Relaxed point defects in Cu5BeMg9Al5Te20 (I-4)

Each is one defect in a periodic cell, named by the atoms that it adds and removes. Nearby atoms may have rearranged, and its site needn't be the most stable one. Unless it was free, the lattice is the bulk crystal's, which may come from another functional.

One Te vacancy (Al10Be2Cu10Mg18Te39, charge +2), relaxed in r2SCAN+rVV10:
79
Lattice="0 0 12.256 13.8759 0 0 0 13.8759 0" pbc="T T T"
Cu 2.789 5.516 0.031
Be 6.862 6.953 0.001
Mg 9.71 12.499 0.006
Cu 0.087 13.837 0.006
Cu 11.027 8.395 0.053
Te 4.86 6.403 1.325
Te 8.942 7.53 1.317
Te 7.444 11.88 1.426
Te 2.002 0.721 1.511
Te 6.424 2.062 1.51
Te 13.014 9.068 1.531
Te 3.562 10.404 1.504
Te 11.976 13.099 1.477
Te 0.894 4.783 1.661
Mg 5.45 4.231 2.935
Al 4.196 8.359 2.991
Mg 8.28 9.759 2.969
Al 6.892 13.85 3.036
Al 1.43 2.67 3.136
Mg 0 6.982 3.09
Al 12.52 11.093 3.101
Mg 2.75 12.487 3.154
Al 9.43 6.059 3.369
Mg 11.329 0.661 3.672
Te 3.442 3.373 4.643
Te 7.551 4.941 4.643
Te 11.69 6.003 4.569
Te 2.164 7.841 4.576
Te 6.206 8.899 4.587
Te 10.435 10.498 4.579
Te 8.845 0.557 4.69
Te 4.912 13.342 4.658
Te 13.359 2.052 4.833
Te 0.559 11.856 4.769
Mg 2.742 5.617 6.114
Cu 6.909 6.964 6.13
Mg 11.119 8.297 6.133
Cu 1.441 9.819 6.082
Mg 5.615 11.114 6.143
Cu 9.813 12.477 6.116
Cu 4.116 1.413 6.163
Mg 8.267 2.768 6.221
Cu 12.46 4.077 6.16
Be 0.045 13.872 6.155
Te 2.07 0.526 7.46
Te 11.861 13.322 7.457
Te 0.517 4.937 7.619
Te 4.96 6.229 7.639
Te 8.885 7.668 7.623
Te 13.358 8.985 7.559
Te 3.394 10.417 7.64
Te 6.042 2.165 7.721
Te 10.494 3.466 7.663
Te 7.852 11.712 7.666
Mg 1.416 2.701 9.045
Al 11.166 1.404 9.1
Mg 12.499 11.131 9.094
Al 2.753 12.463 9.128
Al 5.502 4.238 9.241
Al 13.855 6.994 9.165
Al 8.327 9.664 9.24
Mg 6.954 13.856 9.192
Mg 9.664 5.577 9.257
Mg 4.176 8.316 9.284
Te 9.159 0.839 10.703
Te 13.188 1.876 10.712
Te 3.461 3.569 10.739
Te 10.389 10.305 10.724
Te 0.738 11.903 10.71
Te 4.792 12.99 10.7
Te 11.821 6.453 10.775
Te 1.988 7.464 10.778
Te 7.478 4.966 10.879
Te 6.373 8.963 10.891
Cu 7.896 2.683 11.829
Mg 13.128 4.331 11.825
Mg 4.214 1.35 12.222
Cu 5.506 11.004 12.193
Mg 1.359 9.707 12.254

One Te vacancy (Al10Be2Cu10Mg18Te39, charge -2), loosely relaxed in r2SCAN+rVV10:
79
Lattice="0 0 12.256 13.8759 0 0 0 13.8759 0" pbc="T T T"
Mg 1.306 9.683 0.016
Mg 4.445 1.446 0.056
Cu 2.737 5.48 0.066
Mg 11.916 3.686 0.495
Te 4.844 6.386 1.329
Te 8.837 7.656 1.321
Cu 9.466 3.263 1.439
Te 7.49 11.944 1.446
Te 2.096 0.749 1.462
Te 6.817 2.19 1.476
Te 0.675 4.638 1.462
Te 12.968 9.007 1.534
Te 3.555 10.401 1.498
Te 12.023 13.065 1.495
Al 9.397 5.316 2.604
Mg 11.108 1.601 2.658
Mg 5.616 4.229 2.989
Mg 13.794 6.795 3.039
Al 4.168 8.326 2.997
Mg 8.271 9.765 2.981
Al 7.043 0.104 3.061
Al 1.363 2.705 3.088
Al 12.5 11.076 3.098
Mg 2.777 12.528 3.145
Te 11.535 5.914 4.358
Te 2.09 7.786 4.544
Te 9.121 0.605 4.566
Te 3.434 3.395 4.552
Te 6.16 8.922 4.614
Te 10.442 10.458 4.613
Te 4.98 13.42 4.63
Te 13.248 1.967 4.662
Te 7.613 5.074 4.665
Te 0.585 11.804 4.763
Cu 12.4 4.055 5.982
Mg 11.076 8.103 5.985
Mg 8.291 2.801 6.067
Mg 2.722 5.579 6.112
Cu 1.349 9.73 6.139
Mg 5.589 11.165 6.124
Cu 9.82 12.494 6.089
Be 13.866 13.87 6.057
Cu 4.1 1.475 6.159
Cu 6.879 6.993 6.192
Te 2.019 0.596 7.442
Te 11.883 13.287 7.446
Te 10.499 3.429 7.637
Te 0.469 4.866 7.563
Te 13.254 8.825 7.606
Te 3.354 10.455 7.623
Te 7.841 11.751 7.637
Te 6.087 2.206 7.686
Te 4.912 6.229 7.669
Te 8.891 7.651 7.659
Al 11.179 1.358 9.122
Mg 1.359 2.745 9.138
Mg 12.509 11.088 9.057
Al 2.743 12.532 9.113
Mg 7.051 0.058 9.197
Al 8.341 9.686 9.213
Al 5.582 4.266 9.288
Mg 9.64 5.521 9.321
Al 13.744 6.8 9.264
Mg 4.11 8.332 9.276
Te 9.172 0.953 10.731
Te 10.402 10.292 10.712
Te 0.75 11.907 10.699
Te 4.818 13.073 10.673
Te 13.132 1.985 10.758
Te 3.511 3.556 10.752
Te 1.937 7.431 10.782
Te 6.322 9.041 10.832
Te 11.797 6.162 10.949
Te 7.481 4.938 10.976
Cu 0.075 0.02 12.221
Be 6.895 7.024 12.191
Cu 10.968 8.257 12.229
Cu 5.528 11.092 12.209
Mg 9.776 12.567 12.203

One Te vacancy (Al10Be2Cu10Mg18Te39, charge +1, atomic moments summing to 0.4 μB), loosely relaxed in r2SCAN+rVV10:
79
Lattice="0 0 12.256 13.8759 0 0 0 13.8759 0" pbc="T T T"
Cu 2.768 5.519 0.036
Be 6.883 6.986 0
Mg 9.732 12.508 0.049
Cu 0.051 13.835 0.035
Cu 10.983 8.41 0.067
Te 4.85 6.415 1.306
Te 8.927 7.471 1.297
Te 7.455 11.863 1.441
Te 1.996 0.726 1.499
Te 6.402 2.051 1.493
Te 13.024 9.033 1.511
Te 3.558 10.402 1.489
Te 11.96 13.151 1.554
Te 0.881 4.783 1.664
Mg 5.436 4.241 2.924
Mg 8.333 9.678 2.916
Al 4.188 8.354 2.983
Al 12.554 11.074 3.04
Al 6.898 13.847 3.03
Al 1.389 2.658 3.14
Mg 13.818 6.951 3.144
Mg 2.75 12.49 3.133
Al 9.191 6.738 3.874
Mg 11.435 0.126 4.131
Te 7.589 4.816 4.529
Te 11.664 5.945 4.53
Te 10.477 10.535 4.55
Te 3.419 3.365 4.624
Te 2.155 7.837 4.569
Te 6.211 8.894 4.561
Te 4.908 13.331 4.645
Te 8.828 0.628 4.662
Te 13.319 2.034 4.826
Te 0.565 11.855 4.761
Cu 7.058 6.882 5.969
Mg 11.149 8.233 6.036
Cu 9.842 12.547 6.041
Cu 4.124 1.412 6.143
Mg 2.774 5.619 6.114
Cu 1.441 9.811 6.081
Mg 5.635 11.106 6.121
Be 0.081 0.032 6.151
Mg 8.261 2.805 6.245
Cu 12.474 4.096 6.15
Te 2.085 0.536 7.471
Te 13.346 8.981 7.546
Te 11.875 13.337 7.454
Te 0.542 4.933 7.615
Te 5.036 6.237 7.575
Te 8.915 7.683 7.604
Te 3.403 10.423 7.624
Te 7.885 11.722 7.623
Te 6.036 2.155 7.726
Te 10.509 3.484 7.673
Al 11.152 1.427 9.111
Mg 1.403 2.711 9.061
Mg 12.492 11.108 9.086
Al 2.747 12.456 9.129
Al 5.499 4.253 9.216
Al 13.854 6.985 9.155
Mg 4.187 8.288 9.235
Al 8.329 9.672 9.22
Mg 6.96 13.842 9.176
Mg 9.657 5.597 9.262
Te 9.153 0.827 10.706
Te 13.171 1.884 10.729
Te 3.459 3.583 10.73
Te 10.381 10.327 10.721
Te 0.719 11.912 10.714
Te 4.792 12.985 10.69
Te 11.823 6.468 10.775
Te 1.999 7.46 10.753
Te 7.462 4.97 10.866
Te 6.358 8.974 10.856
Cu 7.885 2.684 11.816
Mg 13.034 4.321 11.893
Mg 4.208 1.355 12.203
Mg 1.359 9.696 12.234
Cu 5.52 11.006 12.193

One Te vacancy (Al10Be2Cu10Mg18Te39, charge -1, atomic moments summing to 0.4 μB), loosely relaxed in r2SCAN+rVV10:
79
Lattice="0 0 12.256 13.8759 0 0 0 13.8759 0" pbc="T T T"
Mg 4.413 1.43 0.032
Mg 1.309 9.695 0.004
Cu 2.73 5.494 0.054
Mg 11.94 3.851 0.378
Cu 9.411 3.234 1.318
Te 4.838 6.378 1.331
Te 8.879 7.525 1.325
Te 2.088 0.752 1.464
Te 6.779 2.151 1.485
Te 0.663 4.658 1.459
Te 12.959 9.064 1.535
Te 3.551 10.398 1.499
Te 7.498 11.897 1.453
Te 11.994 13.131 1.483
Al 9.512 5.264 2.678
Mg 11.074 1.597 2.767
Mg 5.58 4.213 2.974
Mg 13.822 6.847 3.017
Al 4.171 8.329 2.992
Mg 8.297 9.694 2.963
Al 7.033 0.058 3.067
Al 1.361 2.712 3.079
Al 12.48 11.132 3.104
Mg 2.769 12.523 3.145
Te 11.577 5.914 4.365
Te 2.106 7.793 4.549
Te 9.1 0.587 4.583
Te 3.424 3.39 4.557
Te 7.649 5.011 4.607
Te 6.173 8.916 4.6
Te 10.428 10.474 4.607
Te 4.972 13.404 4.633
Te 13.24 1.983 4.661
Te 0.572 11.821 4.769
Cu 12.406 4.051 5.995
Mg 11.073 8.133 5.984
Be 13.852 -0.001 6.071
Mg 8.279 2.772 6.1
Mg 2.732 5.583 6.116
Cu 6.906 6.969 6.13
Cu 1.355 9.744 6.127
Mg 5.608 11.158 6.134
Cu 9.816 12.483 6.121
Cu 4.085 1.458 6.154
Te 2.005 0.6 7.451
Te 11.869 13.301 7.471
Te 10.496 3.434 7.637
Te 0.475 4.864 7.564
Te 4.958 6.21 7.646
Te 8.885 7.658 7.634
Te 13.261 8.834 7.587
Te 3.36 10.447 7.619
Te 6.067 2.182 7.692
Te 7.84 11.772 7.677
Al 11.172 1.377 9.144
Mg 12.509 11.084 9.06
Al 2.744 12.524 9.107
Mg 1.353 2.749 9.154
Al 13.771 6.818 9.238
Al 8.336 9.681 9.219
Mg 7.047 0.078 9.254
Al 5.578 4.244 9.285
Mg 9.632 5.54 9.296
Mg 4.141 8.318 9.263
Te 10.393 10.299 10.716
Te 0.745 11.918 10.696
Te 4.811 13.049 10.688
Te 9.179 1.014 10.803
Te 13.115 2.006 10.792
Te 3.505 3.564 10.755
Te 1.95 7.442 10.767
Te 11.792 6.228 10.91
Te 6.34 9.01 10.856
Te 7.496 4.912 10.968
Cu 0.082 0.025 12.221
Be 6.895 6.976 12.195
Cu 5.529 11.066 12.215
Mg 9.755 12.566 12.2
Cu 10.962 8.291 12.252

One Te vacancy (Al10Be2Cu10Mg18Te39, charge -3, atomic moments summing to 0.3 μB), loosely relaxed in r2SCAN+rVV10:
79
Lattice="0 0 12.256 13.8759 0 0 0 13.8759 0" pbc="T T T"
Mg 1.312 9.671 0.011
Mg 4.451 1.456 0.073
Cu 2.733 5.476 0.072
Mg 11.797 3.732 0.449
Te 4.852 6.376 1.335
Te 8.846 7.611 1.347
Te 2.083 0.755 1.444
Cu 9.48 3.171 1.439
Te 0.659 4.628 1.441
Te 7.495 11.949 1.447
Te 6.827 2.193 1.484
Te 12.967 9.001 1.526
Te 3.56 10.399 1.497
Te 12.012 13.09 1.517
Al 9.442 5.193 2.588
Mg 11.031 1.62 2.72
Mg 5.644 4.231 3.008
Mg 13.794 6.779 3.025
Al 4.183 8.322 2.995
Mg 8.275 9.748 2.959
Al 7.05 0.11 3.07
Al 1.351 2.712 3.077
Al 12.499 11.077 3.081
Mg 2.778 12.542 3.124
Te 11.551 5.907 4.36
Te 3.433 3.393 4.542
Te 2.098 7.784 4.523
Te 9.087 0.556 4.643
Te 6.168 8.932 4.617
Te 10.439 10.454 4.6
Te 4.969 13.418 4.624
Te 13.243 1.971 4.665
Te 7.616 5.095 4.691
Te 0.589 11.829 4.736
Cu 12.419 4.064 5.989
Mg 11.074 8.101 5.969
Be 13.867 0.004 6.051
Mg 8.285 2.813 6.064
Mg 2.717 5.578 6.101
Cu 1.37 9.757 6.082
Mg 5.592 11.172 6.126
Cu 9.816 12.453 6.126
Cu 4.105 1.479 6.159
Cu 6.883 7.01 6.213
Te 2.022 0.595 7.438
Te 11.886 13.29 7.45
Te 13.271 8.884 7.525
Te 10.502 3.435 7.635
Te 0.477 4.895 7.566
Te 3.353 10.452 7.618
Te 6.081 2.216 7.693
Te 4.899 6.242 7.663
Te 8.907 7.644 7.681
Te 7.834 11.733 7.662
Mg 12.511 11.085 9.045
Al 11.187 1.369 9.123
Mg 1.349 2.758 9.126
Al 2.745 12.531 9.11
Mg 7.053 0.064 9.196
Al 13.722 6.877 9.236
Al 8.351 9.676 9.239
Al 5.566 4.283 9.291
Mg 4.12 8.336 9.29
Mg 9.663 5.509 9.362
Te 9.173 0.951 10.724
Te 10.419 10.294 10.728
Te 0.75 11.902 10.698
Te 4.817 13.079 10.676
Te 13.139 1.992 10.752
Te 3.499 3.553 10.75
Te 1.952 7.434 10.773
Te 11.827 6.161 10.948
Te 6.331 9.03 10.852
Te 7.47 4.929 10.97
Cu 0.054 0.018 12.214
Be 6.909 7.011 12.209
Cu 10.951 8.233 12.231
Cu 5.532 11.094 12.207
Mg 9.783 12.582 12.209

One Cu vacancy (Al10Be2Cu9Mg18Te40, charge -1), relaxed in r2SCAN+rVV10:
79
Lattice="0 0 12.256 13.8759 0 0 0 13.8759 0" pbc="T T T"
Mg 4.116 1.31 0.034
Cu 2.845 5.517 0.033
Be 6.941 6.936 0
Cu 11.03 8.359 0.033
Mg 9.762 12.56 0.035
Te 4.909 6.38 1.348
Te 8.969 7.493 1.348
Te 1.861 0.736 1.476
Te 6.398 2.007 1.456
Te 10.33 3.47 1.512
Te 3.545 10.402 1.513
Te 7.479 11.864 1.457
Te 12.018 13.139 1.473
Te 0.88 4.762 1.56
Te 12.996 9.111 1.561
Mg 5.558 4.184 2.968
Al 9.676 5.525 2.991
Mg 0.001 6.936 3.04
Al 4.2 8.347 2.99
Mg 8.322 9.688 2.969
Al 6.939 -0.001 3.061
Mg 11.166 1.306 3.108
Al 1.425 2.688 3.111
Al 12.453 11.187 3.111
Mg 2.716 12.569 3.11
Te 8.964 0.53 4.645
Te 3.456 3.387 4.615
Te 7.666 4.984 4.598
Te 11.719 6.051 4.568
Te 2.157 7.822 4.569
Te 6.209 8.892 4.596
Te 10.422 10.488 4.618
Te 4.915 13.347 4.649
Te 13.32 2.023 4.77
Te 0.558 11.852 4.77
Be 0.004 -0.001 6.126
Mg 8.274 2.758 6.133
Cu 12.463 4.071 6.089
Mg 2.759 5.601 6.12
Cu 6.933 6.938 6.127
Mg 11.117 8.272 6.121
Cu 1.411 9.803 6.089
Mg 5.602 11.116 6.132
Cu 4.073 1.414 6.162
Cu 9.802 12.465 6.16
Te 2.026 0.558 7.482
Te 11.852 13.317 7.48
Te 10.489 3.454 7.636
Te 0.528 4.913 7.605
Te 13.348 8.96 7.605
Te 3.387 10.418 7.634
Te 6.053 2.157 7.684
Te 4.983 6.208 7.658
Te 8.891 7.665 7.655
Te 7.824 11.719 7.681
Al 11.188 1.421 9.142
Mg 1.309 2.713 9.144
Mg 12.57 11.162 9.141
Al 2.688 12.45 9.142
Mg 6.94 -0.001 9.21
Al 0 6.936 9.193
Al 5.528 4.199 9.264
Mg 9.692 5.555 9.285
Mg 4.187 8.32 9.286
Al 8.349 9.675 9.261
Te 9.113 0.875 10.69
Te 3.473 3.544 10.742
Te 10.405 10.33 10.738
Te 4.766 12.995 10.69
Te 13.143 1.857 10.777
Te 11.868 6.396 10.799
Te 2.009 7.479 10.796
Te 0.734 12.014 10.779
Te 7.495 4.906 10.906
Te 6.383 8.966 10.906
Cu 8.359 2.841 12.217
Mg 12.564 4.111 12.218
Mg 1.312 9.761 12.218
Cu 5.516 11.028 12.218

One Mg vacancy (Al10Be2Cu10Mg17Te40, charge -2), relaxed in r2SCAN+rVV10:
79
Lattice="0 0 12.256 13.8759 0 0 0 13.8759 0" pbc="T T T"
Mg 12.541 4.175 0.01
Cu 2.871 5.546 0.01
Cu 11.002 8.359 0.044
Mg 1.36 9.713 0.02
Cu 0.031 13.864 0.007
Te 4.917 6.392 1.352
Te 8.94 7.532 1.374
Te 1.985 0.696 1.549
Te 6.409 2.01 1.479
Te 10.307 3.492 1.509
Te 0.899 4.778 1.544
Te 3.562 10.389 1.535
Te 7.465 11.865 1.484
Te 11.927 13.15 1.513
Te 12.992 9.102 1.553
Mg 5.565 4.2 2.963
Al 9.642 5.555 2.995
Al 1.418 2.718 3.12
Mg 0.023 6.948 3.073
Al 4.301 8.362 3.06
Mg 8.181 9.675 3.079
Al 12.478 11.152 3.143
Al 6.852 13.853 3.126
Mg 11.114 1.37 3.156
Mg 2.881 12.511 3.254
Te 3.465 3.358 4.617
Te 7.655 5.01 4.617
Te 11.709 6.063 4.56
Te 2.17 7.833 4.57
Te 10.408 10.517 4.611
Te 8.953 0.526 4.655
Te 6.103 9.076 4.74
Te 13.318 2.024 4.766
Te 0.575 11.842 4.776
Te 5.037 13.154 4.8
Cu 4.122 1.305 6.064
Mg 8.256 2.755 6.124
Cu 12.458 4.084 6.086
Mg 2.788 5.615 6.102
Cu 6.903 7.038 6.052
Mg 11.097 8.297 6.119
Be 0.014 13.863 6.132
Cu 1.499 9.825 6.171
Cu 9.707 12.441 6.246
Te 2.036 0.555 7.469
Te 3.553 10.528 7.511
Te 7.653 11.61 7.545
Te 11.836 13.308 7.471
Te 10.493 3.445 7.644
Te 0.538 4.924 7.594
Te 4.998 6.226 7.647
Te 8.884 7.67 7.642
Te 13.36 8.963 7.584
Te 6.044 2.147 7.677
Al 11.141 1.377 9.13
Mg 1.388 2.725 9.087
Mg 12.5 11.13 9.111
Al 2.754 12.393 9.066
Mg 6.948 13.749 9.082
Al 5.549 4.212 9.23
Al 0.014 6.957 9.188
Mg 4.188 8.447 9.175
Al 8.316 9.749 9.191
Mg 9.677 5.581 9.262
Te 9.069 0.855 10.666
Te 13.151 1.947 10.738
Te 3.493 3.557 10.732
Te 10.382 10.316 10.731
Te 0.744 11.917 10.72
Te 4.774 12.993 10.682
Te 11.864 6.415 10.786
Te 2.05 7.498 10.75
Te 7.503 4.912 10.903
Te 6.382 8.969 10.877
Mg 4.189 1.32 12.235
Cu 8.345 2.832 12.205
Be 6.932 6.957 12.24
Cu 5.522 11.019 12.218
Mg 9.684 12.528 12.251

One Mg vacancy (Al10Be2Cu10Mg17Te40, charge -1, atomic moments summing to 0.7 μB), relaxed in r2SCAN+rVV10:
79
Lattice="0 0 12.256 13.8759 0 0 0 13.8759 0" pbc="T T T"
Mg 12.542 4.17 0.012
Cu 2.875 5.549 0.019
Cu 11.002 8.361 0.037
Mg 1.359 9.713 0.019
Cu 0.033 13.862 0.007
Te 4.919 6.407 1.362
Te 8.943 7.537 1.37
Te 1.983 0.698 1.542
Te 6.407 2.009 1.479
Te 10.3 3.493 1.505
Te 0.902 4.78 1.545
Te 12.991 9.105 1.548
Te 3.564 10.409 1.538
Te 7.459 11.865 1.478
Te 11.928 13.152 1.509
Mg 5.557 4.202 2.959
Al 9.649 5.562 2.991
Al 1.411 2.716 3.116
Mg 0.017 6.949 3.068
Al 4.284 8.386 3.057
Mg 8.212 9.69 3.061
Al 12.486 11.158 3.132
Al 6.853 13.856 3.121
Mg 11.115 1.374 3.151
Mg 2.868 12.53 3.253
Te 3.468 3.341 4.611
Te 7.65 5.023 4.609
Te 11.712 6.061 4.562
Te 2.178 7.83 4.575
Te 10.425 10.519 4.611
Te 8.948 0.534 4.653
Te 6.135 9.068 4.736
Te 13.315 2.026 4.765
Te 0.58 11.843 4.78
Te 5.046 13.128 4.805
Cu 4.112 1.29 6.066
Mg 8.26 2.767 6.128
Cu 12.459 4.083 6.087
Mg 2.787 5.6 6.105
Cu 6.911 7.037 6.063
Mg 11.117 8.297 6.12
Be -0.001 13.865 6.124
Cu 1.507 9.819 6.161
Cu 9.698 12.441 6.231
Te 2.027 0.548 7.466
Te 3.571 10.524 7.508
Te 11.822 13.304 7.47
Te 10.494 3.45 7.646
Te 0.537 4.923 7.593
Te 4.996 6.23 7.648
Te 8.898 7.659 7.643
Te 13.379 8.968 7.597
Te 7.671 11.608 7.558
Te 6.037 2.147 7.667
Al 11.133 1.383 9.13
Mg 1.383 2.729 9.093
Mg 12.495 11.131 9.113
Al 2.736 12.389 9.066
Mg 6.922 13.765 9.085
Al 5.545 4.216 9.234
Al 0.02 6.951 9.194
Mg 4.183 8.441 9.187
Al 8.313 9.72 9.201
Mg 9.684 5.571 9.279
Te 9.058 0.851 10.66
Te 13.146 1.938 10.737
Te 3.494 3.561 10.74
Te 10.376 10.317 10.73
Te 0.737 11.915 10.722
Te 4.765 12.981 10.675
Te 11.87 6.415 10.792
Te 2.055 7.495 10.759
Te 7.499 4.907 10.908
Te 6.378 8.968 10.884
Mg 4.188 1.317 12.232
Cu 8.344 2.825 12.202
Be 6.932 6.958 12.246
Cu 5.52 11.02 12.215
Mg 9.682 12.531 12.25

One Al vacancy (Al9Be2Cu10Mg18Te40, charge -3), relaxed in r2SCAN+rVV10:
79
Lattice="0 0 12.256 13.8759 0 0 0 13.8759 0" pbc="T T T"
Cu 2.849 5.646 0.001
Be 6.938 6.936 0.014
Te 4.926 6.372 1.372
Te 8.945 7.501 1.373
Te 1.957 0.733 1.5
Te 6.393 2.012 1.459
Te 10.319 3.495 1.527
Te 0.873 4.779 1.523
Te 12.996 9.098 1.523
Te 3.553 10.38 1.528
Te 7.482 11.861 1.461
Te 11.919 13.139 1.498
Mg 5.566 4.2 2.991
Al 9.686 5.557 3.024
Al 4.184 8.315 3.023
Mg 8.313 9.673 2.993
Al 6.938 -0.001 3.062
Mg 11.141 1.372 3.129
Al 1.378 2.75 3.1
Mg 13.873 6.938 3.062
Al 12.497 11.125 3.101
Mg 2.738 12.502 3.134
Te 3.443 3.38 4.593
Te 7.671 4.981 4.627
Te 11.715 6.059 4.6
Te 2.157 7.814 4.602
Te 6.201 8.896 4.622
Te 10.434 10.492 4.598
Te 8.952 0.545 4.662
Te 13.311 2.006 4.75
Te 4.926 13.33 4.666
Te 0.565 11.866 4.753
Cu 12.583 4.078 6.126
Cu 1.289 9.797 6.133
Be 0.002 13.874 6.112
Cu 4.063 1.418 6.156
Mg 8.299 2.781 6.188
Mg 2.632 5.535 6.199
Cu 6.929 6.941 6.164
Mg 11.242 8.336 6.201
Mg 5.576 11.091 6.189
Cu 9.811 12.459 6.155
Te 2.018 0.555 7.489
Te 11.859 13.318 7.488
Te 4.949 6.222 7.643
Te 8.918 7.653 7.638
Te 6.041 2.173 7.693
Te 10.52 3.482 7.65
Te 0.477 5.023 7.673
Te 13.396 8.846 7.677
Te 3.354 10.39 7.652
Te 7.834 11.703 7.69
Mg 1.323 2.862 8.982
Mg 12.557 11.012 8.984
Al 11.186 1.429 9.118
Al 2.69 12.443 9.119
Mg 6.939 -0.001 9.189
Al 5.507 4.247 9.263
Al 8.368 9.628 9.261
Mg 9.801 5.619 9.394
Mg 4.077 8.258 9.401
Te 9.112 0.896 10.688
Te 13.161 1.987 10.737
Te 3.453 3.584 10.731
Te 11.963 6.46 10.705
Te 1.912 7.417 10.707
Te 10.42 10.293 10.729
Te 0.714 11.892 10.741
Te 4.765 12.979 10.687
Te 7.496 4.922 10.892
Te 6.382 8.956 10.894
Cu 13.874 0.003 12.215
Mg 4.155 1.36 12.192
Cu 8.354 2.874 12.223
Mg 12.473 4.305 12.178
Cu 11.013 8.228 12.249
Mg 1.398 9.57 12.181
Cu 5.518 11.002 12.224
Mg 9.719 12.514 12.193

One Al vacancy (Al9Be2Cu10Mg18Te40, charge -2, atomic moments summing to 0.7 μB), relaxed in r2SCAN+rVV10:
79
Lattice="0 0 12.256 13.8759 0 0 0 13.8759 0" pbc="T T T"
Te 4.909 6.381 1.349
Te 8.943 7.492 1.358
Te 1.949 0.732 1.505
Te 6.398 2.015 1.463
Te 10.32 3.489 1.536
Te 0.867 4.776 1.536
Te 12.978 9.093 1.526
Te 3.527 10.367 1.495
Te 7.478 11.856 1.463
Te 11.918 13.151 1.516
Mg 5.557 4.2 2.98
Al 9.674 5.552 3.017
Al 4.178 8.328 3.013
Mg 8.319 9.671 2.987
Al 1.395 2.748 3.108
Mg 13.874 6.944 3.062
Al 12.488 11.133 3.11
Mg 2.736 12.492 3.125
Al 6.939 13.874 3.063
Mg 11.141 1.382 3.158
Te 3.445 3.394 4.607
Te 7.66 4.992 4.618
Te 11.709 6.079 4.595
Te 2.15 7.831 4.597
Te 6.199 8.895 4.608
Te 10.435 10.483 4.607
Te 8.95 0.542 4.67
Te 4.917 13.332 4.656
Te 13.33 2.037 4.786
Te 0.561 11.874 4.755
Be 0.005 0.004 6.13
Cu 4.066 1.416 6.149
Cu 12.524 4.099 6.134
Cu 1.285 9.808 6.136
Mg 8.291 2.788 6.173
Mg 2.655 5.569 6.19
Cu 6.944 6.953 6.155
Mg 11.252 8.342 6.221
Mg 5.586 11.098 6.173
Cu 9.812 12.457 6.153
Te 2.025 0.56 7.491
Te 11.857 13.319 7.485
Te 4.967 6.219 7.634
Te 8.927 7.657 7.641
Te 3.355 10.41 7.638
Te 6.044 2.168 7.684
Te 10.506 3.486 7.674
Te 0.481 4.994 7.674
Te 13.429 8.834 7.701
Te 7.834 11.706 7.685
Mg 1.331 2.827 9.029
Mg 12.551 11.018 8.98
Al 11.18 1.416 9.129
Al 2.7 12.452 9.127
Mg 6.942 -0.001 9.189
Al 5.524 4.239 9.252
Mg 4.101 8.276 9.34
Al 8.359 9.637 9.254
Mg 9.796 5.636 9.402
Te 9.109 0.894 10.697
Te 13.154 1.975 10.75
Te 3.475 3.56 10.73
Te 11.995 6.449 10.703
Te 1.948 7.381 10.7
Te 10.418 10.291 10.723
Te 0.707 11.895 10.731
Te 4.771 12.977 10.691
Te 7.5 4.917 10.892
Te 6.371 8.957 10.887
Mg 4.163 1.34 12.213
Cu 8.355 2.873 12.228
Mg 12.471 4.286 12.192
Be 6.932 6.936 12.248
Cu 11.013 8.229 12.23
Mg 1.345 9.577 12.162
Cu 5.517 11.001 12.229
Mg 9.721 12.516 12.204
Cu 13.868 13.867 12.225
Cu 2.85 5.595 12.252

One interstitial Te atom (Al10Be2Cu10Mg18Te41, charge -2), loosely relaxed in r2SCAN+rVV10:
81
Lattice="0 0 12.256 13.8759 0 0 0 13.8759 0" pbc="T T T"
Cu 11.038 8.264 0.117
Be 6.945 6.825 0.233
Cu 8.292 3.049 0.267
Te 0.897 4.856 1.443
Te 4.85 6.273 1.424
Te 11.88 13.14 1.445
Te 1.922 0.811 1.451
Te 9.01 7.445 1.489
Te 13.045 9.08 1.546
Te 3.532 10.327 1.496
Te 7.466 11.872 1.454
Te 6.306 2.073 1.558
Te 10.398 3.557 1.616
Al 6.997 0.023 3.026
Al 1.483 2.854 3.038
Al 4.175 8.279 2.999
Mg 8.334 9.719 2.966
Al 12.501 11.178 3.046
Mg 2.858 12.57 2.976
Mg 11.241 1.369 3.125
Mg 5.597 4.215 3.12
Al 9.75 5.543 3.145
Mg 0.002 6.925 3.068
Te 0.685 11.885 4.542
Te 9.022 0.589 4.558
Te 2.134 7.807 4.608
Te 6.215 8.819 4.552
Te 10.469 10.513 4.58
Te 4.965 13.4 4.61
Te 13.457 2.122 4.673
Te 3.467 3.435 4.674
Te 7.729 4.949 4.7
Te 11.787 6.069 4.687
Be 0.451 0.111 5.869
Mg 5.289 11.009 5.912
Cu 10.331 12.678 5.909
Cu 1.103 9.798 5.968
Cu 4.326 1.501 6.176
Mg 8.348 2.703 6.203
Cu 12.521 4.038 6.158
Mg 2.803 5.647 6.216
Cu 6.964 6.918 6.17
Mg 11.058 8.297 6.153
Te 12.44 13.501 7.152
Te 2.254 0.684 7.442
Te 3.018 10.496 7.488
Te 10.556 3.343 7.679
Te 0.547 4.976 7.653
Te 5.018 6.303 7.725
Te 8.925 7.553 7.724
Te 13.194 9.054 7.656
Te 6.186 2.147 7.819
Te 9.355 12.851 8.243
Te 6.582 10.819 8.258
Mg 12.16 11.379 8.942
Al 10.85 1.046 9.004
Mg 1.268 2.708 9.113
Mg 4.557 8.763 9.114
Al 2.637 12.519 9.097
Al 0.047 7.045 9.206
Al 5.574 4.256 9.289
Mg 9.753 5.436 9.322
Mg 6.988 13.712 9.356
Al 8.324 9.41 9.486
Te 12.969 1.863 10.62
Te 2.193 7.626 10.611
Te 0.586 11.938 10.643
Te 3.446 3.612 10.684
Te 11.925 6.392 10.808
Te 4.642 13 10.791
Te 10.401 10.22 10.866
Te 8.954 1.142 11.021
Te 7.516 4.946 10.986
Te 6.419 8.785 11.231
Mg 9.632 12.604 12.117
Cu 13.839 0.03 12.194
Mg 4.144 1.424 12.213
Mg 12.547 4.079 12.197
Cu 2.839 5.654 12.156
Mg 1.316 9.734 12.153
Cu 5.501 10.997 12.25
